Relaxed surfaces of GaMn4Se4S4 (F-43m)

Miller indices refer to the conventional cell with roughly a = 10.2 Å. A slab's termination, or an adsorbate's site, needn't be the most stable one. Unless it was free, the lattice is the bulk crystal's, which may come from another functional.

A (100) slab (4 Ga, 16 Mn, 16 S and 16 Se atoms, net moment 1.6 μB), relaxed in r2SCAN+rVV10:
52
Lattice="7.1978 0 0 0 7.1978 0 0 0 32.3144" pbc="T T F"
Se 1.59 3.599 7.016
Se 5.608 3.599 7.016
S 1.591 0 7.358
S 5.607 0 7.358
Mn 0 1.709 7.639
Mn 0 5.488 7.639
Ga 3.599 3.599 8.385
Mn 1.579 0 9.707
Mn 5.619 0 9.707
Se 3.599 1.654 9.873
Se 3.599 5.544 9.873
S 0 1.666 10.013
S 0 5.531 10.013
Se 1.998 0 12.262
Se 5.2 0 12.262
S 1.885 3.599 12.375
S 5.313 3.599 12.375
Mn 3.599 2.021 12.525
Mn 3.599 5.177 12.525
Ga 0 0 13.602
Mn 2.007 3.599 14.701
Mn 5.191 3.599 14.701
S 3.599 1.892 14.86
S 3.599 5.306 14.86
Se 0 1.961 14.992
Se 0 5.237 14.992
Se 1.638 3.599 17.323
Se 5.56 3.599 17.323
S 1.707 0 17.454
S 5.491 0 17.454
Mn 0 1.592 17.613
Mn 0 5.606 17.613
Ga 3.599 3.599 18.712
Mn 1.578 0 19.789
Mn 5.62 0 19.789
S 0 1.714 19.939
S 0 5.484 19.939
Se 3.599 1.601 20.052
Se 3.599 5.597 20.052
S 1.932 3.599 22.301
S 5.265 3.599 22.301
Se 1.945 0 22.441
Se 5.253 0 22.441
Mn 3.599 2.02 22.607
Mn 3.599 5.178 22.607
Ga 0 0 23.929
Mn 1.89 3.599 24.675
Mn 5.308 3.599 24.675
S 3.599 2.008 24.956
S 3.599 5.19 24.956
Se 0 2.009 25.298
Se 0 5.188 25.298

A (110) slab (4 Ga, 16 Mn, 16 S and 16 Se atoms), relaxed in r2SCAN+rVV10 with the first 20 atoms held:
52
Lattice="7.1978 0 0 0 10.1836 0 0 0 29.0079" pbc="T T F"
S 1.891 1.252 12.705
S 5.306 1.252 12.705
Ga 3.599 5.092 12.705
Se 1.633 6.471 12.705
Se 5.565 6.471 12.705
Mn 2.006 9.105 12.705
Mn 5.191 9.105 12.705
Mn 3.599 1.078 14.297
Se 0 8.804 14.338
S 3.599 8.931 14.412
S 0 3.839 14.596
Se 3.599 3.712 14.67
Mn 0 6.17 14.711
Ga 0 0 16.303
Se 1.966 1.38 16.303
Se 5.232 1.38 16.303
Mn 1.593 4.014 16.303
Mn 5.605 4.014 16.303
S 1.707 6.344 16.303
S 5.49 6.344 16.303
Se 0 8.618 7.261
S 0 3.988 7.555
Mn 0 6.311 7.882
Se 1.977 1.402 9.054
Se 5.221 1.402 9.054
Ga 0 10.157 9.084
Mn 1.516 3.868 9.329
Mn 5.682 3.868 9.329
S 1.805 6.182 9.269
S 5.393 6.182 9.269
Se 3.599 3.657 10.727
Mn 0 6.071 10.82
Mn 3.599 1.13 11.049
S 3.599 9.006 10.98
S 0 3.835 11.148
Se 0 8.779 11.094
Se 3.599 3.688 17.915
S 3.599 8.93 17.861
S 0 3.915 18.028
Mn 0 6.223 17.959
Mn 3.599 0.983 18.188
Se 0 8.75 18.282
S 1.794 1.093 19.739
S 5.404 1.093 19.739
Mn 2.083 8.963 19.68
Mn 5.115 8.963 19.68
Ga 3.599 5.068 19.924
Se 1.621 6.496 19.954
Se 5.576 6.496 19.954
Mn 3.599 1.222 21.126
S 3.599 9.083 21.455
Se 3.599 3.529 21.747

A (311) slab (8 Ga, 32 Mn, 32 S and 32 Se atoms), relaxed in r2SCAN+rVV10 with the first 40 atoms held:
104
Lattice="12.4705 0 0 -4.1615 13.7842 0 0 0 27.128" pbc="T T F"
Mn -1.197 5.528 11.133
Mn -3.278 12.42 11.133
Mn 0.042 1.638 11.162
Mn -2.038 8.53 11.162
Se 0.954 4.036 11.609
Se -1.127 10.928 11.609
S 2.012 0.571 11.816
S -0.069 7.463 11.816
Se 8.308 0.456 11.886
Se 7.189 4.21 11.892
Se 6.227 7.348 11.886
Se 5.109 11.102 11.892
Mn 8.594 6.312 12.52
Mn 6.513 13.204 12.52
S 11.451 1.506 13.245
S 9.371 8.398 13.245
Se 4.342 5.073 13.279
S 10.43 5.084 13.272
Se 2.261 11.966 13.279
S 8.35 11.977 13.272
S 5.216 1.602 13.402
S 3.135 8.494 13.402
Ga 2.081 4.384 13.701
Ga 0 11.276 13.701
Mn 0.884 0.299 13.849
Mn -1.197 7.191 13.849
Mn 7.119 0.515 14.202
Mn 6.278 3.517 14.232
Mn 5.038 7.407 14.202
Mn 4.197 10.409 14.232
Se 7.189 5.916 14.678
Se 5.109 12.808 14.678
S 8.247 2.45 14.885
S 6.166 9.342 14.885
Se 2.073 2.336 14.955
Se 0.954 6.089 14.961
Se -0.008 9.228 14.955
Se -1.127 12.981 14.961
Mn 4.439 1.299 15.59
Mn 2.358 8.191 15.59
Se 4.587 1.345 7.021
Se 2.506 8.237 7.021
S 3.367 4.777 7.393
S 1.286 11.669 7.393
Mn 5.181 3.535 8.213
Mn 4.216 6.799 8.247
Mn 3.1 10.427 8.213
Mn 2.135 13.691 8.247
Se 7.338 2.222 8.425
Se 5.257 9.114 8.425
Ga 2.89 0.792 8.548
Ga 0.81 7.684 8.548
S 6.142 5.6 8.748
S 4.061 12.492 8.748
Se 1.117 2.295 8.846
Se 0.103 5.477 8.806
Se -0.964 9.187 8.846
Se -1.977 12.37 8.806
Mn 2.347 4.42 9.517
Mn 0.266 11.312 9.517
Se 10.626 3.187 10.216
Se 8.545 10.079 10.216
S 3.068 6.484 10.349
S 9.393 6.621 10.323
S 0.988 13.377 10.349
S 7.312 13.513 10.323
S 4.112 3.233 10.366
S 2.031 10.126 10.366
Ga 8.351 2.517 10.601
Ga 6.27 9.409 10.601
Mn 5.031 5.341 10.827
Mn 2.95 12.234 10.827
Se 0.08 0.035 16.313
S -0.881 3.517 16.332
Se -2 6.927 16.313
S -2.961 10.409 16.333
S 6.274 0.121 16.367
S 5.269 3.325 16.363
S 4.193 7.013 16.367
S 3.189 10.217 16.363
Ga 8.174 6.23 16.908
Ga 6.093 13.122 16.908
Mn 7.225 2.183 16.959
Mn 5.144 9.075 16.959
Mn 0.898 2.313 17.213
Mn -1.182 9.205 17.213
Mn -0.024 5.508 17.257
Mn -2.104 12.4 17.257
Se 3.001 0.92 17.782
Se 0.921 7.812 17.782
S 1.94 4.343 17.886
S -0.141 11.235 17.886
Se 9.079 1.036 18.233
Se 8.147 4.161 18.232
Se 6.998 7.929 18.233
Se 6.066 11.053 18.232
Mn 10.456 3.159 18.427
Mn 8.375 10.051 18.427
S -1.316 5.271 19.229
S -3.397 12.163 19.229
S -0.208 1.901 19.304
S -2.289 8.793 19.304
Mn 0.544 4.033 19.679
Mn -1.537 10.925 19.679

A (210) slab (6 Ga, 24 Mn, 24 S and 24 Se atoms, net moment 0.2 μB), relaxed in r2SCAN+rVV10 with the first 38 atoms held:
78
Lattice="10.1793 0 0 5.0896 11.3846 0 0 0 29.3817" pbc="T T F"
Se 11.569 3.946 11.693
S 14.062 9.728 11.796
Mn 6.216 9.921 11.802
S 6.297 3.978 11.913
Se 8.789 9.533 11.903
Mn 3.964 4.097 12.063
Mn 9.053 0.465 12.766
S 1.207 0.584 12.916
Se 8.789 6.414 12.926
Mn 6.216 6.026 13.027
S 3.882 6.218 13.033
Se 6.48 0.616 13.136
Ga 10.179 4.558 13.553
Se 6.48 8.5 13.969
S 3.882 2.898 14.073
Mn 6.216 3.091 14.078
Se 8.789 2.703 14.179
S 11.387 8.533 14.189
Mn 9.053 8.652 14.34
Mn 3.964 5.019 15.042
S 6.297 5.139 15.193
Se 13.879 10.968 15.203
Mn 11.305 10.581 15.304
S 8.972 10.773 15.309
Se 11.569 5.171 15.413
Ga 5.09 9.113 15.829
Se 6.48 1.67 16.245
S 8.972 7.453 16.349
Mn 11.305 7.645 16.354
S 1.207 1.703 16.466
Se 3.7 7.258 16.456
Mn 9.053 1.822 16.616
Mn 9.053 9.574 17.318
Se 3.7 4.138 17.479
S 11.387 9.694 17.469
Mn 11.305 3.751 17.58
S 8.972 3.943 17.585
Se 6.48 9.726 17.689
Se 6.65 6.427 7.252
S 11.243 6.502 7.575
Mn 8.945 6.623 7.894
Se 13.857 8.922 8.187
S 9.092 8.759 8.679
Mn 11.422 8.548 8.757
Ga 5.063 7.032 8.924
Se 11.589 10.999 9.22
Se 3.664 5.15 9.637
S 6.242 10.907 9.628
S 9.106 5.237 9.697
Mn 11.406 5.646 9.767
Mn 14.075 10.869 9.75
Se 3.725 1.953 10.546
Mn 9.106 7.412 10.618
S 9.063 1.624 10.674
Mn 1.216 1.525 10.798
Se 6.475 7.517 10.872
S 11.372 7.622 10.96
Ga 5.106 0.064 11.178
Ga 5.106 2.223 18.204
S 6.282 6.05 18.422
Se 11.565 6.155 18.51
Mn 1.216 0.762 18.584
S 9.063 0.663 18.708
Se 3.725 0.334 18.835
Mn 4.016 6.259 18.764
Mn 8.985 2.803 19.631
Mn 6.317 8.026 19.615
S 4.016 8.434 19.685
Se 8.753 8.521 19.745
S 11.332 2.765 19.754
Se 6.499 2.673 20.161
Ga 10.153 6.639 20.458
Mn 6.333 5.124 20.625
S 4.002 4.913 20.703
Se 8.767 4.75 21.195
Mn 3.855 7.048 21.487
S 6.154 7.169 21.807
Se 11.74 7.244 22.13

A (211) slab (6 Ga, 24 Mn, 24 S and 24 Se atoms, net moment 1.6 μB), relaxed in r2SCAN+rVV10 with the first 33 atoms held:
78
Lattice="7.1978 0 0 0 17.6335 0 0 0 28.5504" pbc="T T F"
S 3.599 9.49 11.367
S 1.707 3.664 12.319
S 5.49 3.664 12.319
Se 1.966 12.554 12.423
Se 5.232 12.554 12.423
Mn 2.006 8.197 12.495
Mn 5.191 8.197 12.495
Mn 0 2.263 13.097
Se 0 6.689 13.192
S 3.599 6.702 13.339
Mn 3.599 10.742 13.336
Ga 3.599 0.002 13.375
Se 3.599 15.235 13.384
S 0 15.369 13.445
S 1.891 9.542 14.398
S 5.306 9.542 14.398
Se 1.633 0.799 14.501
Se 5.565 0.799 14.501
Mn 1.593 14.075 14.574
Mn 5.605 14.075 14.574
Mn 3.599 8.142 15.175
Se 3.599 12.568 15.271
S 0 12.581 15.417
Mn 0 16.621 15.414
Se 0 3.48 15.463
S 3.599 3.614 15.524
Ga 0 5.881 15.454
S 1.707 15.421 16.476
S 5.49 15.421 16.476
Se 1.966 6.678 16.58
Se 5.232 6.678 16.58
Mn 2.006 2.32 16.652
Mn 5.191 2.32 16.652
Se 0 15.073 7.127
S 3.599 15.294 7.4
Se 1.949 0.772 8.288
Se 5.249 0.772 8.288
Ga 0 17.108 8.288
Mn 1.911 14.092 8.52
Mn 5.287 14.092 8.52
Se 0 12.482 8.973
S 3.599 12.619 9.185
Se 3.599 3.561 9.311
S 0 3.695 9.314
Mn 3.599 16.717 9.305
Mn 1.632 2.332 10.35
Mn 5.566 2.332 10.35
Se 1.723 6.665 10.432
Se 5.475 6.665 10.432
S 1.925 15.56 10.411
S 5.272 15.56 10.411
Ga 3.599 5.279 10.989
Se 3.599 0.852 11.143
Mn 3.599 14.056 11.068
S 0 0.905 11.21
Mn 0 4.995 11.259
Se 0 9.357 11.334
Ga 0 11.75 11.272
Mn 0 13.98 17.27
Se 0 0.812 17.366
S 3.599 0.771 17.379
Mn 3.599 4.956 17.518
S 0 9.365 17.46
Se 3.599 9.464 17.491
Ga 3.599 11.928 17.636
S 1.844 3.722 18.528
S 5.353 3.722 18.528
Mn 1.658 8.208 18.635
Mn 5.54 8.208 18.635
Se 1.62 12.783 18.792
Se 5.578 12.783 18.792
Mn 3.599 2.337 19.042
Mn 0 10.917 19.285
S 0 6.735 19.434
Se 3.599 6.735 19.447
S 1.746 9.75 20.438
S 5.452 9.75 20.438
Mn 0 8.4 20.993
